Relaxed structures: Fm-3m Cu(110) on Pa-3 ZnSe2(110)

6 cells of Cu(110) on 1 of ZnSe2(110), with [1-1-1] along [001]; the film is strained by +1.6% and +1.6% in the plane and −0.9% along its normal. The learned potential PET-MAD placed the film on the substrate, for up to three pairs of terminations. DFT then relaxed up to 6 Å on each side of the interface, with the rest of the substrate held and the rest of the film rigid, and the same atoms of each slab alone.

The interface (Cu60Se40Zn20), relaxed in r2SCAN+rVV10:
120
Lattice="6.2798 0 0 0 8.881 0 0 0 48" pbc="T T F"
Se 5.268 6.658 6.988
Se 5.517 1.338 7.902
Se 0.806 3.151 7.973
Zn 3.226 6.68 8.326
Zn 3.244 2.303 8.479
Se 0.604 6.737 8.76
Se 3.87 4.518 9.372
Zn 6.217 0.055 10.054
Zn 0.167 4.402 10.141
Se 2.385 0.927 10.318
Se 3.82 7.939 10.369
Se 2.464 4.444 11.288
Se 5.613 2.226 11.498
Zn 3.14 2.22 12.48
Se 5.596 5.694 12.48
Zn 3.14 6.661 12.48
Se 0.683 7.627 12.48
Se 0.683 2.22 13.446
Se 3.823 0 13.734
Zn 0 0 14.7
Se 3.823 3.474 14.7
Zn 0 4.441 14.7
Se 2.457 5.407 14.7
Se 2.457 0 15.667
Se 5.596 6.661 15.954
Se 5.596 1.254 16.921
Zn 3.14 2.22 16.921
Se 0.683 3.187 16.921
Zn 3.14 6.661 16.921
Se 0.683 6.661 17.887
Se 3.823 4.441 18.175
Zn 0 0 19.141
Se 2.457 0.966 19.141
Zn 0 4.441 19.141
Se 3.823 7.915 19.141
Se 2.457 4.441 20.107
Se 5.596 2.22 20.395
Zn 3.14 2.22 21.361
Se 5.596 5.694 21.361
Zn 3.14 6.661 21.361
Se 0.683 7.627 21.361
Se 0.683 2.22 22.328
Se 3.823 0 22.615
Zn 6.181 4.486 23.532
Se 3.817 3.458 23.602
Se 2.437 5.383 23.567
Zn 0.107 8.868 23.554
Se 2.527 0.008 24.599
Se 5.6 6.813 24.819
Se 0.776 3.185 25.574
Zn 3.058 6.524 25.711
Se 5.614 1.36 26.027
Zn 3.315 2.456 26.067
Se 0.708 6.999 26.766
Zn 6.099 4.793 27.066
Se 3.773 4.584 27.255
Se 2.461 1.075 27.96
Zn 6.271 1.011 28.485
Se 3.845 7.242 28.948
Se 1.066 4.408 29.16
Cu 4.008 0.72 29.801
Cu 3.833 4.865 29.849
Cu 5.583 3.103 29.903
Cu 1.763 2.075 30.002
Cu 5.941 7.867 30.002
Cu 1.753 6.53 30.053
Cu 5.963 5.554 31.118
Cu 5.989 1.121 31.208
Cu 1.808 8.667 31.19
Cu 3.794 2.66 31.319
Cu 3.885 7.105 31.306
Cu 1.828 4.164 31.386
Cu 3.892 0.44 32.459
Cu 1.766 1.904 32.515
Cu 5.955 3.359 32.457
Cu 3.924 4.885 32.451
Cu 1.786 6.386 32.513
Cu 6.029 7.799 32.473
Cu 5.976 1.151 33.718
Cu 5.994 5.588 33.693
Cu 3.918 7.095 33.73
Cu 1.818 8.576 33.727
Cu 3.889 2.65 33.758
Cu 1.807 4.139 33.764
Cu 3.901 0.428 34.97
Cu 1.807 1.9 34.98
Cu 5.993 3.379 34.959
Cu 3.915 4.871 34.969
Cu 1.813 6.353 34.981
Cu 6.006 7.822 34.964
Cu 6 1.165 36.214
Cu 3.907 2.646 36.214
Cu 1.814 4.126 36.214
Cu 6 5.606 36.214
Cu 3.907 7.086 36.214
Cu 1.814 8.566 36.214
Cu 3.908 0.424 37.439
Cu 1.815 1.905 37.439
Cu 6.001 3.385 37.439
Cu 3.908 4.865 37.439
Cu 1.815 6.345 37.439
Cu 6.001 7.825 37.439
Cu 6.005 1.162 38.657
Cu 3.911 2.642 38.657
Cu 1.818 4.122 38.657
Cu 6.005 5.602 38.657
Cu 3.911 7.082 38.657
Cu 1.818 8.563 38.657
Cu 3.909 0.424 39.953
Cu 1.816 1.904 39.953
Cu 6.002 3.384 39.953
Cu 3.909 4.865 39.953
Cu 1.816 6.345 39.953
Cu 6.002 7.825 39.953
Cu 6.001 1.165 41.059
Cu 3.908 2.645 41.059
Cu 1.815 4.125 41.059
Cu 6.001 5.605 41.059
Cu 3.908 7.085 41.059
Cu 1.815 8.566 41.059

The strained slab of Fm-3m Cu(110) alone (Cu60), relaxed in r2SCAN+rVV10:
60
Lattice="6.2798 0 0 0 8.881 0 0 0 24" pbc="T T F"
Cu 3.905 0.418 6.538
Cu 1.815 1.899 6.539
Cu 6 3.378 6.54
Cu 3.903 4.857 6.539
Cu 1.807 6.334 6.54
Cu 5.995 7.815 6.539
Cu 6.003 1.157 7.637
Cu 3.909 2.637 7.64
Cu 1.814 4.117 7.642
Cu 5.997 5.597 7.643
Cu 3.902 7.08 7.639
Cu 1.813 8.557 7.637
Cu 3.907 0.417 8.937
Cu 1.815 1.896 8.938
Cu 6.001 3.379 8.939
Cu 3.909 4.858 8.939
Cu 1.816 6.337 8.938
Cu 6.001 7.821 8.937
Cu 3.909 2.638 10.149
Cu 3.91 7.078 10.15
Cu 1.816 8.558 10.15
Cu 6.003 1.158 10.151
Cu 1.816 4.117 10.151
Cu 6.002 5.599 10.152
Cu 3.912 0.416 11.381
Cu 1.817 1.898 11.383
Cu 6.004 3.379 11.384
Cu 3.909 4.859 11.384
Cu 1.816 6.34 11.383
Cu 6.003 7.82 11.382
Cu 6.003 1.159 12.617
Cu 3.91 2.639 12.617
Cu 1.816 4.12 12.617
Cu 6.003 5.6 12.617
Cu 3.91 7.08 12.617
Cu 1.816 8.56 12.617
Cu 3.911 0.418 13.841
Cu 1.817 1.898 13.841
Cu 6.004 3.379 13.841
Cu 3.911 4.859 13.841
Cu 1.817 6.339 13.841
Cu 6.004 7.819 13.841
Cu 6.007 1.156 15.06
Cu 3.914 2.636 15.06
Cu 1.821 4.116 15.06
Cu 6.007 5.596 15.06
Cu 3.914 7.076 15.06
Cu 1.821 8.556 15.06
Cu 3.912 0.418 16.356
Cu 1.819 1.898 16.356
Cu 6.005 3.378 16.356
Cu 3.912 4.858 16.356
Cu 1.819 6.339 16.356
Cu 6.005 7.819 16.356
Cu 6.004 1.159 17.462
Cu 3.91 2.639 17.462
Cu 1.817 4.119 17.462
Cu 6.004 5.599 17.462
Cu 3.91 7.079 17.462
Cu 1.817 8.559 17.462
